Relaxed surfaces of PrAlGa (P-6m2)

Miller indices refer to the conventional cell with roughly a = 4.3 Å, c = 4.4 Å. A slab's termination, or an adsorbate's site, needn't be the most stable one. Unless it was free, the lattice is the bulk crystal's, which may come from another functional.

A (10-11) slab (5 Al, 5 Ga and 5 Pr atoms), relaxed in r2SCAN with the first 3 atoms held:
15
Lattice="4.3251 0 0 2.1626 5.7583 0 0 0 27.8879" pbc="T T F"
Al 4.325 1.734 13.47
Pr 2.163 4.207 13.944
Ga 2.163 0.922 14.418
Al 2.163 1.062 7.93
Pr 4.325 3.335 8.282
Ga 4.325 0.067 8.725
Al 2.163 4.108 10.585
Pr 2.163 0.831 11.14
Ga 4.325 3.343 11.571
Al 4.325 5.045 16.304
Pr 4.325 1.811 16.739
Ga 2.163 4.292 17.329
Al 2.163 2.542 19.177
Pr 4.325 5.051 19.63
Ga 4.325 1.466 19.903

A (0001) slab (4 Al, 4 Ga and 4 Pr atoms), relaxed in r2SCAN with the first 6 atoms held:
12
Lattice="4.3251 0 0 -2.1626 3.7457 0 0 0 30.8672" pbc="T T F"
Ga 2.163 1.249 12.153
Al 0 2.497 12.153
Pr 0 0 14.34
Ga 2.163 1.249 16.527
Al 0 2.497 16.527
Pr 0 0 18.714
Al 0 2.497 7.984
Ga 2.163 1.249 8.154
Pr 0 0 9.93
Al 0 2.497 20.876
Ga 2.163 1.249 21.008
Pr 0 0 22.897

A (11-22) slab (20 Al, 20 Ga and 20 Pr atoms), relaxed in r2SCAN:
60
Lattice="6.1509 0 0 0 14.9827 0 0 0 30.9364" pbc="T T F"
Pr 0.101 0.001 7.884
Al 3.354 1.241 7.967
Ga 3.434 13.734 8.018
Ga 1.599 2.487 9.302
Pr 4.64 3.744 9.34
Pr 4.644 11.243 9.311
Al 1.63 12.479 9.296
Al 1.725 4.968 9.458
Ga 1.829 9.994 9.516
Al 6.145 1.263 10.83
Pr 3.085 7.485 10.82
Al 0.087 8.743 10.849
Ga 0.005 13.713 10.813
Ga 0.067 6.224 10.863
Pr 3.054 0.013 10.969
Ga 4.64 2.505 12.381
Pr 1.558 3.719 12.441
Al 4.642 4.999 12.379
Ga 4.653 9.978 12.366
Pr 1.558 11.266 12.44
Al 4.657 12.482 12.388
Pr 0.078 0.002 13.908
Ga 3.124 6.252 13.915
Pr 0.057 7.49 13.891
Al 3.13 8.738 13.92
Ga 3.139 13.736 13.929
Al 3.152 1.255 13.952
Ga 1.623 2.511 15.468
Pr 4.699 3.776 15.468
Al 1.623 5.014 15.468
Ga 1.623 9.981 15.468
Pr 4.699 11.221 15.468
Al 1.623 12.488 15.468
Pr 3.168 0.002 17.028
Al 0.094 1.255 16.984
Ga 0.123 6.252 17.022
Pr 3.189 7.49 17.045
Al 0.116 8.738 17.017
Ga 0.107 13.736 17.008
Pr 1.688 3.719 18.496
Pr 1.688 11.266 18.497
Al 4.74 12.482 18.548
Ga 4.757 2.505 18.555
Al 4.756 4.999 18.558
Ga 4.744 9.978 18.57
Pr 0.193 0.013 19.967
Al 3.253 1.263 20.107
Ga 3.18 6.224 20.073
Pr 0.162 7.485 20.116
Al 3.159 8.743 20.087
Ga 3.241 13.713 20.123
Ga 1.417 9.994 21.42
Al 1.521 4.968 21.478
Ga 1.647 2.487 21.634
Pr 4.758 3.744 21.597
Pr 4.753 11.243 21.625
Al 1.616 12.479 21.64
Ga 5.964 13.734 22.918
Al 6.043 1.241 22.969
Pr 3.146 0.001 23.053

A (10-12) slab (8 Al, 8 Ga and 8 Pr atoms), relaxed in r2SCAN with the first 10 atoms held:
24
Lattice="4.3251 0 0 0 8.6745 0 0 0 30.0383" pbc="T T F"
Al 0 5.464 12.186
Ga 2.163 4.386 12.816
Pr 2.163 7.645 13.445
Al 2.163 2.229 14.075
Ga 0 1.151 14.704
Pr 0 4.41 15.334
Al 0 7.669 15.963
Ga 2.163 6.591 16.593
Pr 2.163 1.175 17.222
Al 2.163 4.434 17.852
Pr 0 0.115 8.052
Al 0 3.475 8.556
Ga 2.163 2.197 8.892
Pr 2.163 5.454 9.713
Al 2.163 0.063 10.322
Ga 0 7.605 10.896
Pr 0 2.211 11.587
Ga 0 3.345 18.555
Pr 0 6.654 19.031
Al 0 1.116 19.728
Ga 2.163 8.642 20.224
Pr 2.163 3.192 20.999
Al 2.163 6.317 21.314
Ga 0 5.055 21.786
